Relaxed structures from a DFT study of the step Si-H* + HfI4 → Si-HfI3* + HI on Si(100)-(2×1), with one H on each dimer atom

They can include metastable forms, forms that only their symmetry keeps from distorting, and reference structures, such as a clean host or a free molecule. Many lattices were held, and may come from another functional. Learned potentials proposed many of the starting structures, and made any amorphous part.

A slab (23 H, 1 Hf, 3 I and 56 Si atoms), relaxed in r2SCAN+rVV10 with the first 32 atoms held:
83
Lattice="10.8715 0 0 0 10.8715 0 0 0 23" pbc="T T F"
H 0.806 0.806 4.756
H 6.239 0.804 4.75
H 1.912 1.912 4.756
H 7.35 1.914 4.75
H 3.524 3.524 4.756
H 8.957 3.522 4.75
H 4.63 4.63 4.756
H 10.068 4.632 4.75
H 0.804 6.239 4.75
H 6.242 6.242 4.756
H 7.348 7.348 4.756
H 1.914 7.35 4.75
H 3.522 8.957 4.75
H 8.959 8.959 4.756
H 4.632 10.068 4.75
H 10.066 10.066 4.756
Si 0 0 5.678
Si 5.436 0 5.678
Si 2.718 2.718 5.678
Si 8.154 2.718 5.678
Si 0 5.436 5.678
Si 5.436 5.436 5.678
Si 2.718 8.154 5.678
Si 8.154 8.154 5.678
Si 4.077 1.359 7.037
Si 9.513 1.359 7.037
Si 1.359 4.077 7.037
Si 6.795 4.077 7.037
Si 4.077 6.795 7.037
Si 9.513 6.795 7.037
Si 1.359 9.513 7.037
Si 6.795 9.513 7.037
Si 8.133 0.023 8.395
Si 5.463 2.691 8.391
Si 10.846 2.74 8.391
Si 8.177 5.412 8.394
Si 2.693 5.463 8.39
Si 0.018 8.135 8.393
Si 5.413 8.177 8.391
Si 2.745 10.848 8.392
Si 1.358 1.357 9.659
Si 4.08 4.078 9.652
Si 6.795 6.797 9.665
Si 9.511 9.515 9.675
Si 6.801 1.36 9.836
Si 9.508 4.069 9.835
Si 1.353 6.799 9.829
Si 4.084 9.515 9.834
Si 0.007 -0.001 10.986
Si 2.714 2.726 10.958
Si 5.44 5.427 10.97
Si 8.144 8.161 10.988
Si 5.448 0.003 11.239
Si 10.862 5.437 11.224
Si 2.715 8.159 11.223
Si 8.155 2.711 11.251
Si 3.998 1.447 12.443
Si 4.149 6.716 12.44
Si 9.602 1.27 12.487
Si 1.432 4.005 12.452
Si 6.713 4.153 12.482
Si 9.418 6.865 12.465
Si 6.877 9.44 12.502
Si 1.291 9.594 12.48
Si 2.232 0.519 13.679
Si 0.522 2.22 13.687
Si 4.899 3.238 13.672
Si 3.21 4.944 13.666
Si 7.631 5.948 13.7
Si 5.917 7.641 13.679
Si 10.366 8.646 13.675
Si 8.661 10.378 13.765
H 2.672 0.15 15.054
H 0.148 2.623 15.074
H 5.225 2.859 15.074
H 2.834 5.325 15.06
H 8.013 5.576 15.094
H 5.477 7.998 15.057
H 10.749 8.209 15.052
Hf 8.731 10.709 16.398
I 7.585 2.179 16.914
I 0.378 10.768 17.277
I 7.437 8.643 17.457

A slab (23 H, 1 Hf, 3 I and 56 Si atoms), relaxed in rev-vdW-DF2 with the first 32 atoms held:
83
Lattice="10.8715 0 0 0 10.8715 0 0 0 23" pbc="T T F"
H 0.806 0.806 4.756
H 6.239 0.804 4.75
H 1.912 1.912 4.756
H 7.35 1.914 4.75
H 3.524 3.524 4.756
H 8.957 3.522 4.75
H 4.63 4.63 4.756
H 10.068 4.632 4.75
H 0.804 6.239 4.75
H 6.242 6.242 4.756
H 7.348 7.348 4.756
H 1.914 7.35 4.75
H 3.522 8.957 4.75
H 8.959 8.959 4.756
H 4.632 10.068 4.75
H 10.066 10.066 4.756
Si 0 0 5.678
Si 5.436 0 5.678
Si 2.718 2.718 5.678
Si 8.154 2.718 5.678
Si 0 5.436 5.678
Si 5.436 5.436 5.678
Si 2.718 8.154 5.678
Si 8.154 8.154 5.678
Si 4.077 1.359 7.037
Si 9.513 1.359 7.037
Si 1.359 4.077 7.037
Si 6.795 4.077 7.037
Si 4.077 6.795 7.037
Si 9.513 6.795 7.037
Si 1.359 9.513 7.037
Si 6.795 9.513 7.037
Si 8.134 0.023 8.406
Si 5.463 2.691 8.402
Si 10.847 2.74 8.402
Si 8.177 5.412 8.406
Si 2.693 5.462 8.401
Si 0.018 8.135 8.404
Si 5.413 8.176 8.403
Si 2.745 10.848 8.404
Si 1.358 1.357 9.681
Si 4.08 4.077 9.673
Si 6.795 6.798 9.688
Si 9.511 9.514 9.698
Si 1.353 6.799 9.847
Si 6.802 1.359 9.856
Si 9.507 4.068 9.853
Si 4.085 9.515 9.854
Si 2.714 2.727 10.99
Si 5.441 5.426 11.002
Si 8.143 8.162 11.023
Si 0.008 10.87 11.019
Si 10.86 5.437 11.25
Si 2.715 8.159 11.249
Si 5.449 0.003 11.268
Si 8.155 2.71 11.28
Si 9.599 1.268 12.527
Si 3.999 1.445 12.481
Si 1.428 4.007 12.49
Si 6.714 4.15 12.523
Si 4.147 6.717 12.478
Si 9.42 6.861 12.505
Si 6.877 9.444 12.546
Si 1.294 9.59 12.52
Si 2.235 0.516 13.729
Si 0.519 2.223 13.737
Si 4.898 3.236 13.723
Si 3.204 4.949 13.718
Si 5.912 7.644 13.729
Si 10.369 8.64 13.725
Si 7.634 5.944 13.751
Si 8.658 10.383 13.827
H 2.684 0.14 15.114
H 0.14 2.635 15.134
H 5.231 2.847 15.135
H 2.82 5.339 15.121
H 5.462 8.004 15.117
H 10.766 8.19 15.108
H 8.022 5.567 15.157
Hf 8.722 10.729 16.463
I 7.598 2.226 16.941
I 0.384 10.759 17.32
I 7.392 8.668 17.508

A slab (23 H, 1 Hf, 3 I and 56 Si atoms), relaxed in PBEsol with the first 32 atoms held:
83
Lattice="10.8715 0 0 0 10.8715 0 0 0 23" pbc="T T F"
H 0.806 0.806 4.756
H 6.239 0.804 4.75
H 1.912 1.912 4.756
H 7.35 1.914 4.75
H 3.524 3.524 4.756
H 8.957 3.522 4.75
H 4.63 4.63 4.756
H 10.068 4.632 4.75
H 0.804 6.239 4.75
H 6.242 6.242 4.756
H 7.348 7.348 4.756
H 1.914 7.35 4.75
H 3.522 8.957 4.75
H 8.959 8.959 4.756
H 4.632 10.068 4.75
H 10.066 10.066 4.756
Si 0 0 5.678
Si 5.436 0 5.678
Si 2.718 2.718 5.678
Si 8.154 2.718 5.678
Si 0 5.436 5.678
Si 5.436 5.436 5.678
Si 2.718 8.154 5.678
Si 8.154 8.154 5.678
Si 4.077 1.359 7.037
Si 9.513 1.359 7.037
Si 1.359 4.077 7.037
Si 6.795 4.077 7.037
Si 4.077 6.795 7.037
Si 9.513 6.795 7.037
Si 1.359 9.513 7.037
Si 6.795 9.513 7.037
Si 8.134 0.02 8.394
Si 5.463 2.691 8.39
Si 10.848 2.743 8.392
Si 8.181 5.408 8.389
Si 2.687 5.467 8.389
Si 0.021 8.134 8.396
Si 5.411 8.179 8.391
Si 2.745 10.846 8.39
Si 4.074 4.081 9.646
Si 1.362 1.358 9.658
Si 6.797 6.792 9.656
Si 9.513 9.512 9.68
Si 6.801 1.355 9.829
Si 9.516 4.079 9.834
Si 1.355 6.802 9.836
Si 4.073 9.51 9.834
Si 0.006 0.005 10.989
Si 2.718 2.727 10.961
Si 5.43 5.436 10.96
Si 8.148 8.147 10.988
Si 8.158 2.715 11.227
Si 0.001 5.441 11.237
Si 2.714 8.154 11.241
Si 5.437 10.869 11.224
Si 4.006 1.446 12.44
Si 6.709 4.147 12.439
Si 9.601 1.291 12.473
Si 1.441 4.002 12.461
Si 4.154 6.712 12.461
Si 9.416 6.854 12.489
Si 6.86 9.425 12.468
Si 1.299 9.61 12.491
Si 10.283 8.741 13.612
Si 2.233 0.538 13.681
Si 0.52 2.221 13.691
Si 4.93 3.225 13.669
Si 3.234 4.921 13.676
Si 7.618 5.92 13.679
Si 5.935 7.634 13.69
Si 8.588 10.433 13.714
H 2.672 0.167 15.071
H 0.149 2.613 15.096
H 5.32 2.836 15.072
H 2.857 5.299 15.085
H 7.989 5.48 15.068
H 5.549 8.007 15.097
H 10.553 8.473 15.123
Hf 9.083 9.923 16.259
I 8.298 7.568 17.231
I 0.542 10.769 17.232
I 7.307 0.769 17.254
